Relaxed structures from a DFT study of Ge on Si's site in Si3N4 (P63/m)

They can include metastable forms and reference structures, such as a clean host or a free molecule. Learned potentials proposed many of the starting structures, and made any amorphous part.

A periodic cell (GeN96Si71), relaxed in HSE06:
168
Lattice="0 -13.1593 0 11.3963 -6.5797 0 -3.7988 6.5797 11.6104" pbc="T T T"
N 8.927 -11.166 0.648
N 8.618 -15.344 0.719
Si 5.396 -14.675 0.725
Si 10.021 -14.331 0.715
N 5.211 -12.951 0.724
N 1.372 -11.197 0.731
Si -0.21 -10.495 0.728
Si 7.356 -10.467 0.709
N 0.006 -8.784 0.716
N 4.815 -8.75 0.725
N 7.586 -8.759 0.726
Si 1.591 -8.102 0.724
Si 9.183 -8.102 0.725
Si 6.209 -7.721 0.725
N 1.413 -6.377 0.726
N 9.006 -6.378 0.728
N 5.179 -4.601 0.72
Si 3.596 -3.902 0.721
N 3.806 -2.189 0.725
N 1.021 -2.148 0.721
Si 2.431 -1.144 0.725
N 10.378 -17.569 2.18
Si 7.815 -15.832 2.177
N 6.233 -15.122 2.177
N 2.405 -13.361 2.179
N 9.998 -13.425 2.177
Si 5.18 -12.005 2.177
Si 2.212 -11.64 2.18
Ge 9.798 -11.617 2.177
N 3.801 -10.964 2.178
N 6.579 -10.979 2.177
Si 4.009 -9.251 2.177
N 2.425 -8.551 2.177
N 10.019 -8.565 2.178
N 6.178 -6.774 2.176
Si 1.412 -5.427 2.176
Si 8.977 -5.429 2.178
Si 6.008 -5.051 2.174
N 2.809 -4.411 2.175
N 7.6 -4.387 2.177
N 0.079 -4.349 2.178
Si 0.232 -2.642 2.178
N 8.618 -15.344 3.636
Si 5.396 -14.675 3.629
Si 10.021 -14.331 3.639
N 5.211 -12.951 3.63
N 1.373 -11.197 3.63
Si -0.21 -10.495 3.632
Si 7.356 -10.467 3.645
N 0.006 -8.784 3.64
N 4.815 -8.75 3.627
N 7.586 -8.759 3.627
Si 1.591 -8.102 3.629
Si 9.183 -8.102 3.63
Si 6.209 -7.721 3.626
N 1.413 -6.377 3.626
N 9.006 -6.378 3.628
N 5.179 -4.601 3.628
Si 3.596 -3.902 3.629
N 3.805 -2.189 3.63
N 1.021 -2.148 3.636
Si 2.431 -1.144 3.634
N 8.927 -11.166 3.707
Si 5.168 -12.006 5.085
Si 2.206 -11.638 5.083
N 3.793 -10.964 5.08
N 6.553 -10.969 5.094
Si 4.01 -9.251 5.08
N 2.427 -8.548 5.081
N -1.405 -6.786 5.084
N 6.184 -6.78 5.079
Si 1.375 -5.426 5.075
Si 8.976 -5.431 5.081
Si -1.598 -5.061 5.11
Si 6.008 -5.057 5.077
N -0.006 -4.385 5.079
N 2.777 -4.403 5.073
N 7.599 -4.39 5.084
Si 0.211 -2.668 5.08
Si 7.809 -2.676 5.085
N -1.374 -1.967 5.081
N 6.228 -1.968 5.082
N 2.401 -0.2 5.086
N -1.019 2.168 5.082
N 8.617 -15.334 6.535
N 5.204 -12.956 6.534
N 1.368 -11.191 6.532
Si -0.215 -10.488 6.533
Si 7.377 -10.485 6.54
N -0.001 -8.774 6.535
N 4.816 -8.751 6.53
N 7.596 -8.773 6.53
Si 1.589 -8.099 6.53
Si 9.186 -8.1 6.532
Si -1.379 -7.733 6.536
Si 6.218 -7.732 6.528
N 1.404 -6.375 6.527
N 9.002 -6.377 6.533
N 5.167 -4.608 6.523
Si 3.583 -3.906 6.526
N 1.018 -2.171 6.531
N 3.798 -2.193 6.531
Si 5.389 -1.52 6.532
Si 2.42 -1.152 6.533
N 8.96 -11.194 6.554
Si 5.173 -12.007 7.985
N 3.795 -10.965 7.981
N 6.572 -10.985 7.99
Si 4.01 -9.251 7.98
N 2.426 -8.547 7.981
N -1.407 -6.784 7.987
N 6.19 -6.783 7.978
Si 1.374 -5.427 7.979
Si -1.594 -5.061 7.996
Si 6.003 -5.06 7.97
N -0.004 -4.386 7.985
N 2.772 -4.405 7.974
N 7.594 -4.387 7.983
Si 0.21 -2.672 7.982
Si 7.809 -2.672 7.985
N -1.374 -1.969 7.983
N 6.225 -1.969 7.983
N 2.39 -0.203 7.983
Si -2.424 1.152 7.984
Si 2.205 1.521 7.982
N -1.023 2.173 7.984
Si 7.382 -10.487 9.438
N 0 -8.774 9.435
N 4.818 -8.753 9.43
N 7.597 -8.774 9.431
Si 1.59 -8.1 9.432
Si -1.377 -7.733 9.436
Si 6.219 -7.733 9.429
N 1.405 -6.376 9.43
N -2.431 -4.612 9.443
N 5.161 -4.614 9.412
Si 3.578 -3.905 9.424
N 1.017 -2.171 9.432
N 3.797 -2.192 9.432
Si -2.209 -1.519 9.434
Si 5.388 -1.52 9.434
Si 2.418 -1.151 9.433
N -2.394 0.205 9.436
N 5.203 0.202 9.435
N 1.37 1.972 9.432
Si -0.215 2.672 9.434
N -2.78 4.407 9.436
Si 5.177 -12.01 10.886
N 3.8 -10.969 10.879
N 6.578 -10.991 10.888
Si 4.011 -9.256 10.88
N 2.429 -8.547 10.882
N -1.397 -6.78 10.883
N 6.192 -6.786 10.881
Si 1.369 -5.426 10.88
Si -1.593 -5.059 10.89
Si 6 -5.061 10.855
N -0.006 -4.384 10.886
N 2.754 -4.389 10.87
N 7.592 -4.385 10.887
Si 0.211 -2.672 10.883
Si 7.808 -2.669 10.888
N -1.372 -1.969 10.883
N 6.223 -1.967 10.885
N 2.384 -0.2 10.882
Si -2.423 1.154 10.887
Si 2.209 1.523 10.88
N -1.021 2.176 10.887

A periodic cell (GeN96Si71, charge -2), relaxed in HSE06:
168
Lattice="0 -13.1593 0 11.3963 -6.5797 0 -3.7988 6.5797 11.6104" pbc="T T T"
N 8.601 -15.315 0.726
Si 5.377 -14.655 0.729
Si 10.015 -14.314 0.725
N 5.173 -12.944 0.728
N 8.959 -11.234 0.727
N 1.384 -11.15 0.725
Si -0.231 -10.499 0.724
Si 7.394 -10.423 0.727
N -0.01 -8.78 0.725
N 7.504 -8.811 0.726
N 4.736 -8.688 0.726
Si 1.587 -8.126 0.723
Si 6.269 -7.769 0.725
Ge 10.546 -7.208 0.725
N 1.428 -6.4 0.725
N 8.872 -6.238 0.724
N 5.155 -4.595 0.726
Si 3.572 -3.903 0.726
N 1.113 -2.333 0.726
N 3.801 -2.191 0.726
Si 2.404 -1.173 0.727
N 10.347 -17.53 2.188
Si 7.789 -15.797 2.18
N 6.22 -15.081 2.18
N 2.376 -13.375 2.178
N 9.994 -13.375 2.181
Si 5.182 -11.998 2.183
Si 2.204 -11.642 2.171
Si 9.796 -11.645 2.166
N 3.793 -10.965 2.185
N 6.594 -11.033 2.189
Si 4.004 -9.242 2.168
N 2.402 -8.568 2.191
N 10.189 -8.483 2.221
N 6.161 -6.768 2.179
Si 1.39 -5.456 2.179
Si 8.904 -5.369 2.167
Si 5.979 -5.062 2.178
N 0.008 -4.439 2.193
N 2.787 -4.427 2.185
N 7.541 -4.329 2.209
Si 0.257 -2.738 2.211
Si 9.225 -8.085 3.544
N 8.607 -15.314 3.633
Si 5.391 -14.666 3.64
Si 10.017 -14.31 3.631
N 5.182 -12.952 3.641
N 1.365 -11.196 3.627
N 8.976 -11.193 3.629
Si -0.22 -10.488 3.627
Si 7.391 -10.478 3.61
N -0.005 -8.774 3.649
N 4.824 -8.753 3.625
N 7.623 -8.769 3.635
Si 1.585 -8.11 3.637
Si 6.242 -7.732 3.603
N 1.419 -6.387 3.641
N 8.977 -6.352 3.608
N 5.159 -4.605 3.641
Si 3.58 -3.906 3.637
N 3.815 -2.195 3.629
Si 2.434 -1.163 3.635
N 1.108 -2.256 3.66
Si 5.179 -12.001 5.084
Si 2.209 -11.641 5.076
N 3.797 -10.962 5.082
N 6.582 -10.984 5.076
Si 4.02 -9.249 5.073
N 2.428 -8.554 5.087
N -1.402 -6.781 5.084
N 6.191 -6.785 5.074
Si 1.379 -5.427 5.085
Si 8.969 -5.433 5.064
Si -1.589 -5.055 5.076
Si 6.005 -5.062 5.079
N 0.001 -4.387 5.092
N 2.785 -4.416 5.092
N 7.594 -4.382 5.085
Si 0.218 -2.668 5.08
Si 7.805 -2.67 5.081
N 6.227 -1.958 5.09
N -1.357 -1.946 5.059
N 2.39 -0.206 5.083
N -1.023 2.171 5.08
N 8.62 -15.332 6.526
N 5.202 -12.95 6.536
N 1.372 -11.193 6.527
N 8.969 -11.193 6.531
Si -0.213 -10.492 6.527
Si 7.384 -10.485 6.525
N 0.001 -8.775 6.536
N 7.603 -8.773 6.528
N 4.822 -8.749 6.529
Si 1.592 -8.099 6.534
Si 9.198 -8.101 6.504
Si -1.379 -7.733 6.532
Si 6.227 -7.729 6.522
N 1.407 -6.376 6.536
N 9.001 -6.377 6.521
N 5.173 -4.611 6.535
Si 3.59 -3.906 6.541
N 1.024 -2.175 6.539
N 3.804 -2.193 6.529
Si 2.424 -1.153 6.539
Si 5.397 -1.515 6.555
Si 5.172 -12.011 7.994
N 3.796 -10.961 7.973
N 6.574 -10.985 7.976
Si 4.012 -9.251 7.979
N 2.431 -8.541 7.983
N -1.409 -6.784 7.983
N 6.195 -6.782 7.976
Si 1.381 -5.42 7.986
Si -1.592 -5.059 7.984
Si 6.009 -5.056 7.987
N -0.002 -4.384 7.982
N 2.785 -4.405 7.989
N 7.598 -4.387 7.973
Si 0.218 -2.668 7.989
Si 7.813 -2.668 7.984
N -1.371 -1.974 7.967
N 6.239 -1.943 8
N 2.393 -0.206 7.987
Si -2.423 1.15 7.972
Si 2.207 1.515 7.984
N -1.016 2.162 7.973
Si 7.377 -10.486 9.43
N 0.016 -8.775 9.433
N 7.592 -8.774 9.413
N 4.809 -8.735 9.428
Si 1.592 -8.087 9.433
Si -1.365 -7.743 9.431
Si 6.22 -7.73 9.428
N 1.384 -6.373 9.427
N -2.435 -4.617 9.434
N 5.178 -4.613 9.435
N 1.025 -2.173 9.438
N 3.824 -2.189 9.427
Si -2.213 -1.53 9.416
N -2.381 0.192 9.418
N 1.36 1.974 9.421
Si -0.22 2.672 9.427
N -2.691 4.324 9.403
Si 3.593 -3.898 9.454
Si 5.425 -1.504 9.516
Si 2.442 -1.153 9.458
N 5.179 0.229 9.451
N 6.39 -1.903 10.838
Si 5.105 -11.949 10.891
N 6.549 -10.95 10.87
N 3.742 -10.909 10.85
Si 3.991 -9.217 10.882
N 2.422 -8.502 10.889
N -1.423 -6.795 10.886
N 6.195 -6.795 10.88
Si 1.383 -5.418 10.885
Si -1.595 -5.062 10.89
Si 5.997 -5.066 10.897
N 2.795 -4.453 10.876
N -0.006 -4.386 10.878
N 7.606 -4.439 10.87
Si 0.205 -2.662 10.894
N -1.397 -1.988 10.866
N 2.363 -0.188 10.882
Si -2.409 1.123 10.88
Si 2.18 1.517 10.884
N -1.012 2.152 10.878
Si -3.543 3.841 10.852

A periodic cell (GeN96Si71), relaxed in DD-r2SCAN (24.8% exact exchange):
168
Lattice="0 -13.1054 0 11.3496 -6.5527 0 -3.7832 6.5527 11.5686" pbc="T T T"
N 8.894 -11.122 0.647
N 8.581 -15.283 0.717
Si 5.373 -14.613 0.722
Si 9.978 -14.275 0.713
N 5.19 -12.897 0.721
N 1.369 -11.153 0.728
Si -0.207 -10.453 0.725
Si 7.329 -10.426 0.707
N 0.006 -8.749 0.714
N 4.793 -8.716 0.723
N 7.555 -8.724 0.723
Si 1.584 -8.067 0.722
Si 9.145 -8.067 0.723
Si 6.182 -7.692 0.723
N 1.407 -6.349 0.724
N 8.969 -6.35 0.726
N 5.16 -4.584 0.718
Si 3.584 -3.888 0.719
N 3.79 -2.181 0.722
N 1.015 -2.142 0.718
Si 2.419 -1.143 0.722
N 10.338 -17.497 2.172
Si 7.78 -15.768 2.169
N 6.205 -15.06 2.169
N 9.957 -13.372 2.169
N 2.395 -13.309 2.171
Si 5.16 -11.954 2.169
Si 2.204 -11.595 2.172
Ge 9.759 -11.573 2.17
N 3.786 -10.92 2.17
N 6.554 -10.934 2.169
Si 3.99 -9.213 2.169
N 2.413 -8.516 2.169
N 9.976 -8.529 2.17
N 6.153 -6.75 2.168
Si 1.408 -5.404 2.168
Si 8.942 -5.405 2.171
Si 5.985 -5.034 2.167
N 2.799 -4.392 2.167
N 7.569 -4.369 2.169
N 0.077 -4.332 2.17
Si 0.228 -2.632 2.17
N 8.581 -15.284 3.622
Si 5.373 -14.613 3.616
Si 9.978 -14.275 3.626
N 5.19 -12.897 3.617
N 1.369 -11.153 3.617
Si -0.207 -10.453 3.618
Si 7.33 -10.426 3.631
N 0.006 -8.749 3.626
N 4.793 -8.716 3.614
N 7.555 -8.724 3.614
Si 1.584 -8.067 3.616
Si 9.145 -8.067 3.617
Si 6.183 -7.692 3.613
N 1.407 -6.349 3.613
N 8.969 -6.35 3.615
N 5.16 -4.584 3.615
Si 3.584 -3.887 3.616
N 3.79 -2.18 3.617
N 1.015 -2.142 3.623
Si 2.419 -1.142 3.621
N 8.894 -11.122 3.692
Si 5.149 -11.955 5.067
Si 2.198 -11.594 5.065
N 3.777 -10.92 5.062
N 6.529 -10.924 5.076
Si 3.991 -9.213 5.062
N 2.415 -8.513 5.062
N -1.399 -6.761 5.065
N 6.159 -6.755 5.061
Si 1.372 -5.402 5.057
Si 8.941 -5.407 5.063
Si -1.59 -5.043 5.091
Si 5.985 -5.04 5.059
N -0.005 -4.368 5.061
N 2.768 -4.384 5.055
N 7.568 -4.372 5.066
Si 0.207 -2.657 5.061
Si 7.775 -2.666 5.066
N -1.371 -1.958 5.063
N 6.2 -1.959 5.064
N 2.391 -0.202 5.067
N -1.013 2.16 5.064
N 8.58 -15.273 6.511
N 5.182 -12.901 6.51
N 8.926 -11.15 6.529
N 1.365 -11.146 6.509
Si -0.211 -10.446 6.509
Si 7.35 -10.444 6.516
N -0.001 -8.739 6.511
N 4.794 -8.717 6.507
N 7.565 -8.737 6.507
Si 1.582 -8.064 6.507
Si 9.148 -8.065 6.509
Si -1.375 -7.704 6.512
Si 6.19 -7.703 6.504
N 1.399 -6.347 6.504
N 8.965 -6.349 6.51
N 5.149 -4.591 6.5
Si 3.571 -3.891 6.502
N 1.012 -2.164 6.508
N 3.783 -2.185 6.508
Si 5.366 -1.512 6.509
Si 2.409 -1.15 6.51
N 6.165 -6.759 7.949
Si 5.98 -5.043 7.941
N 2.764 -4.386 7.945
Si 5.154 -11.957 7.956
N 3.78 -10.921 7.952
N 6.547 -10.939 7.961
Si 3.991 -9.214 7.951
N 2.414 -8.512 7.952
N -1.401 -6.76 7.958
Si 1.37 -5.404 7.95
Si -1.587 -5.044 7.967
N -0.004 -4.369 7.956
N 7.563 -4.369 7.954
Si 0.207 -2.661 7.954
Si 7.774 -2.662 7.957
N -1.37 -1.96 7.954
N 6.197 -1.96 7.955
N 2.38 -0.205 7.955
Si -2.412 1.149 7.955
Si 2.198 1.511 7.953
N -1.016 2.164 7.955
Si 7.354 -10.445 9.404
N 0 -8.739 9.401
N 4.796 -8.72 9.396
N 7.566 -8.738 9.397
Si 1.583 -8.065 9.398
Si -1.373 -7.704 9.402
Si 6.192 -7.704 9.395
N 1.399 -6.348 9.396
N -2.419 -4.595 9.408
N 5.143 -4.597 9.379
Si 3.567 -3.89 9.39
N 1.011 -2.164 9.398
N 3.781 -2.184 9.398
Si -2.201 -1.511 9.4
Si 5.365 -1.512 9.4
Si 2.406 -1.149 9.399
N -2.384 0.206 9.402
N 5.182 0.203 9.401
N 1.367 1.962 9.398
Si -0.211 2.66 9.4
N -2.771 4.387 9.402
Si 5.158 -11.959 10.847
N 3.784 -10.925 10.84
N 6.553 -10.945 10.849
Si 3.992 -9.218 10.841
N 2.417 -8.512 10.843
N -1.392 -6.755 10.844
N 6.167 -6.761 10.842
Si 1.366 -5.402 10.841
Si 5.977 -5.043 10.817
N -0.006 -4.367 10.847
N 2.746 -4.371 10.831
N 7.561 -4.368 10.847
Si 0.208 -2.661 10.844
Si 7.774 -2.658 10.848
N -1.369 -1.96 10.844
N 6.196 -1.958 10.846
N 2.375 -0.202 10.843
Si -2.411 1.151 10.848
Si 2.201 1.513 10.841
N -1.014 2.168 10.848
Si -1.585 -5.042 10.85

A periodic cell (GeN96Si71, charge -2), relaxed in DD-r2SCAN (24.8% exact exchange):
168
Lattice="0 -13.1054 0 11.3496 -6.5527 0 -3.7832 6.5527 11.5686" pbc="T T T"
N 8.564 -15.255 0.724
Si 5.354 -14.595 0.727
Si 9.972 -14.259 0.723
N 5.152 -12.891 0.726
N 8.926 -11.191 0.724
N 1.381 -11.106 0.723
Si -0.227 -10.457 0.722
Si 7.368 -10.382 0.725
N 7.471 -8.778 0.723
N -0.01 -8.744 0.722
N 4.716 -8.656 0.723
Si 1.58 -8.092 0.72
Si 6.243 -7.739 0.723
Ge 10.49 -7.187 0.722
N 1.423 -6.373 0.722
N 8.838 -6.212 0.722
N 5.137 -4.58 0.723
Si 3.561 -3.89 0.723
N 1.107 -2.327 0.723
N 3.787 -2.185 0.724
Si 2.394 -1.172 0.724
N 10.306 -17.456 2.18
Si 7.755 -15.733 2.173
N 6.192 -15.021 2.173
N 2.368 -13.324 2.17
N 9.953 -13.324 2.173
Si 5.163 -11.949 2.175
Si 2.196 -11.598 2.163
Si 9.758 -11.601 2.159
N 6.569 -10.988 2.181
N 3.778 -10.922 2.177
Si 3.986 -9.205 2.159
N 2.391 -8.533 2.182
N 10.143 -8.451 2.21
N 6.137 -6.744 2.172
Si 1.387 -5.433 2.171
Si 8.869 -5.347 2.16
Si 5.956 -5.045 2.171
N 0.009 -4.422 2.185
N 2.778 -4.41 2.177
N 7.51 -4.313 2.2
Si 0.253 -2.729 2.201
Si 9.184 -8.051 3.529
N 8.57 -15.254 3.621
Si 5.367 -14.605 3.627
Si 9.974 -14.255 3.619
N 5.162 -12.898 3.628
N 1.361 -11.154 3.614
N 8.942 -11.15 3.616
Si -0.217 -10.447 3.613
Si 7.364 -10.437 3.598
N -0.005 -8.74 3.636
N 4.802 -8.719 3.612
N 7.591 -8.735 3.621
Si 1.578 -8.076 3.624
Si 6.214 -7.704 3.591
N 1.413 -6.36 3.628
N 8.942 -6.325 3.594
N 5.141 -4.589 3.628
Si 3.569 -3.893 3.624
N 1.098 -2.248 3.645
N 3.798 -2.188 3.617
Si 2.422 -1.162 3.62
Si 8.934 -5.41 5.046
N -1.354 -1.939 5.039
Si 5.159 -11.952 5.066
Si 2.2 -11.598 5.057
N 3.782 -10.919 5.064
N 6.557 -10.94 5.058
Si 4 -9.213 5.054
N 2.416 -8.52 5.068
N -1.396 -6.757 5.066
N 6.166 -6.761 5.056
Si 1.376 -5.404 5.066
Si -1.581 -5.039 5.059
Si 5.981 -5.046 5.061
N 0.001 -4.371 5.073
N 2.775 -4.398 5.074
N 7.563 -4.366 5.067
Si 0.214 -2.658 5.061
Si 7.771 -2.66 5.064
N 6.199 -1.951 5.073
N 2.38 -0.209 5.064
N -1.017 2.163 5.062
N 8.582 -15.272 6.503
N 5.181 -12.897 6.513
N 1.369 -11.149 6.503
N 8.934 -11.15 6.508
Si -0.209 -10.451 6.504
Si 7.357 -10.445 6.502
N 0.001 -8.74 6.513
N 4.8 -8.717 6.505
N 7.572 -8.739 6.504
Si 1.584 -8.065 6.511
Si 9.159 -8.067 6.479
Si -1.375 -7.705 6.509
Si 6.2 -7.702 6.498
N 1.401 -6.349 6.512
N 8.965 -6.35 6.497
N 5.154 -4.594 6.511
Si 3.578 -3.892 6.517
N 1.018 -2.169 6.514
N 3.789 -2.185 6.506
Si 5.373 -1.508 6.532
Si 2.412 -1.153 6.515
N 3.78 -10.918 7.944
N 6.55 -10.94 7.947
N 6.17 -6.758 7.947
N 7.568 -4.371 7.944
N -1.368 -1.966 7.938
Si -2.411 1.145 7.943
N -1.01 2.153 7.944
Si 5.153 -11.961 7.966
Si 3.993 -9.214 7.95
N 2.418 -8.507 7.955
N -1.403 -6.76 7.955
Si 1.377 -5.397 7.958
Si -1.584 -5.042 7.956
Si 5.986 -5.04 7.958
N -0.002 -4.368 7.953
N 2.775 -4.388 7.96
Si 0.214 -2.658 7.96
Si 7.778 -2.659 7.957
N 6.211 -1.936 7.973
N 2.383 -0.209 7.958
Si 2.199 1.505 7.954
Si 7.349 -10.446 9.397
N 0.015 -8.741 9.4
N 4.788 -8.702 9.394
N 7.562 -8.739 9.379
Si 1.584 -8.053 9.399
Si -1.362 -7.715 9.398
Si 6.193 -7.702 9.394
N 1.379 -6.346 9.394
N -2.423 -4.601 9.4
N 5.159 -4.597 9.401
Si 3.582 -3.885 9.42
N 1.018 -2.167 9.403
N 3.807 -2.182 9.393
Si -2.205 -1.523 9.382
Si 2.43 -1.152 9.423
N -2.371 0.192 9.384
N 5.159 0.229 9.417
N 1.358 1.964 9.386
Si -0.215 2.659 9.393
N -2.685 4.306 9.371
Si 5.4 -1.498 9.484
N 3.727 -10.866 10.812
N 6.523 -10.903 10.832
Si 3.973 -9.181 10.843
N 2.41 -8.468 10.85
N -1.415 -6.771 10.847
N 6.169 -6.771 10.841
Si 1.379 -5.396 10.846
N -0.005 -4.369 10.839
N 2.786 -4.435 10.837
N 7.575 -4.422 10.831
N -1.393 -1.98 10.827
N 6.36 -1.898 10.803
N 2.354 -0.191 10.842
Si -2.397 1.119 10.841
Si 2.173 1.507 10.844
N -1.006 2.143 10.838
Si -3.53 3.823 10.815
Si 5.087 -11.899 10.852
Si -1.587 -5.045 10.851
Si 5.974 -5.049 10.858
Si 0.202 -2.652 10.854

A periodic cell (GeN96Si71), relaxed in r2SCAN:
168
Lattice="0 -13.173 0 11.4081 -6.5865 0 -3.8027 6.5865 11.6245" pbc="T T T"
N 8.937 -11.18 0.648
N 8.625 -15.362 0.72
Si 5.401 -14.689 0.726
Si 10.03 -14.348 0.716
N 5.217 -12.964 0.725
N 1.376 -11.211 0.732
Si -0.208 -10.507 0.729
Si 7.366 -10.479 0.71
N 0.006 -8.794 0.717
N 4.818 -8.76 0.726
N 7.594 -8.768 0.727
Si 1.592 -8.109 0.725
Si 9.192 -8.109 0.726
Si 6.214 -7.731 0.726
N 1.415 -6.383 0.727
N 9.015 -6.383 0.729
N 5.187 -4.608 0.721
Si 3.603 -3.908 0.722
N 1.021 -2.152 0.722
N 3.81 -2.192 0.726
Si 2.432 -1.148 0.726
N 10.391 -17.588 2.182
Si 7.821 -15.849 2.18
N 6.238 -15.138 2.18
N 2.407 -13.377 2.182
N 10.01 -13.443 2.18
Si 5.187 -12.016 2.18
Si 2.215 -11.655 2.183
Ge 9.809 -11.632 2.18
N 3.805 -10.977 2.181
N 6.588 -10.99 2.18
Si 4.011 -9.26 2.179
N 2.425 -8.56 2.18
N 10.027 -8.573 2.181
N 6.184 -6.784 2.178
Si 1.416 -5.432 2.179
Si 8.988 -5.433 2.181
Si 6.015 -5.06 2.177
N 0.08 -4.353 2.18
N 2.814 -4.415 2.178
N 7.608 -4.392 2.179
Si 0.229 -2.645 2.181
N 8.625 -15.362 3.64
Si 5.401 -14.689 3.634
Si 10.03 -14.348 3.644
N 5.217 -12.964 3.635
N 1.376 -11.211 3.634
Si -0.208 -10.508 3.636
Si 7.366 -10.479 3.649
N 0.006 -8.794 3.644
N 4.818 -8.76 3.632
N 7.594 -8.768 3.631
Si 1.592 -8.109 3.634
Si 9.192 -8.109 3.635
Si 6.214 -7.732 3.63
N 1.415 -6.383 3.631
N 9.015 -6.383 3.633
N 5.186 -4.608 3.633
Si 3.603 -3.907 3.633
N 1.02 -2.151 3.641
N 3.81 -2.192 3.635
Si 2.432 -1.148 3.638
N 8.937 -11.18 3.713
Si 5.175 -12.017 5.091
Si 2.209 -11.654 5.089
N 3.797 -10.976 5.086
N 6.562 -10.98 5.1
Si 4.011 -9.261 5.086
N 2.427 -8.557 5.087
N -1.406 -6.796 5.09
N 6.19 -6.79 5.085
Si 1.379 -5.43 5.082
Si 8.987 -5.435 5.087
Si -1.598 -5.07 5.116
Si 6.015 -5.066 5.084
N -0.005 -4.39 5.086
N 2.782 -4.407 5.079
N 7.607 -4.395 5.09
Si 0.208 -2.671 5.086
Si 7.815 -2.679 5.091
N -1.378 -1.968 5.087
N 6.233 -1.969 5.089
N 2.403 -0.203 5.092
N -1.018 2.17 5.088
N 8.624 -15.352 6.543
N 5.209 -12.968 6.542
N 1.372 -11.204 6.54
Si -0.212 -10.5 6.541
Si 7.388 -10.497 6.548
N -0.001 -8.784 6.543
N 4.819 -8.761 6.538
N 7.604 -8.782 6.539
Si 1.59 -8.106 6.538
Si 9.195 -8.106 6.54
Si -1.382 -7.744 6.544
Si 6.222 -7.743 6.536
N 1.406 -6.38 6.535
N 9.012 -6.382 6.541
N 5.175 -4.615 6.531
Si 3.59 -3.912 6.534
N 1.017 -2.175 6.54
N 3.802 -2.196 6.539
Si 5.394 -1.52 6.54
Si 2.421 -1.156 6.541
N 8.971 -11.208 6.561
Si 5.18 -12.018 7.995
N 3.8 -10.978 7.99
N 6.581 -10.996 8
Si 4.011 -9.261 7.99
N 2.427 -8.556 7.991
N -1.408 -6.794 7.997
N 6.196 -6.793 7.987
Si 1.378 -5.432 7.988
Si -1.595 -5.07 8.006
Si 6.011 -5.069 7.98
N -0.004 -4.392 7.994
N 2.778 -4.409 7.983
N 7.602 -4.392 7.992
Si 0.208 -2.675 7.992
Si 7.814 -2.675 7.995
N -1.377 -1.97 7.993
N 6.23 -1.97 7.993
N 2.392 -0.206 7.993
Si -2.424 1.154 7.993
Si 2.209 1.519 7.992
N -1.022 2.175 7.993
Si 7.392 -10.5 9.45
N 0 -8.784 9.446
N 4.821 -8.764 9.442
N 7.605 -8.784 9.442
Si 1.591 -8.106 9.444
Si -1.381 -7.744 9.448
Si 6.224 -7.744 9.44
N 1.407 -6.381 9.442
N 5.169 -4.621 9.424
Si 3.585 -3.91 9.436
N 1.016 -2.175 9.444
N 3.801 -2.195 9.443
Si -2.213 -1.519 9.445
Si 5.392 -1.52 9.445
Si 2.419 -1.155 9.445
N -2.396 0.206 9.447
N 5.208 0.204 9.446
N 1.373 1.972 9.443
Si -0.212 2.674 9.445
N -2.785 4.41 9.448
N -2.432 -4.618 9.454
Si 5.184 -12.021 10.9
N 3.804 -10.981 10.892
N 6.587 -11.002 10.902
Si 4.012 -9.265 10.893
N 2.43 -8.556 10.896
N -1.399 -6.79 10.897
N 6.199 -6.796 10.894
Si 1.373 -5.43 10.893
Si -1.593 -5.068 10.903
Si 6.008 -5.07 10.869
N -0.006 -4.39 10.9
N 2.759 -4.393 10.883
N 7.6 -4.391 10.9
Si 0.209 -2.674 10.897
Si 7.814 -2.671 10.901
N -1.375 -1.971 10.896
N 6.228 -1.968 10.898
N 2.387 -0.203 10.896
Si -2.423 1.156 10.9
Si 2.212 1.521 10.893
N -1.02 2.178 10.9
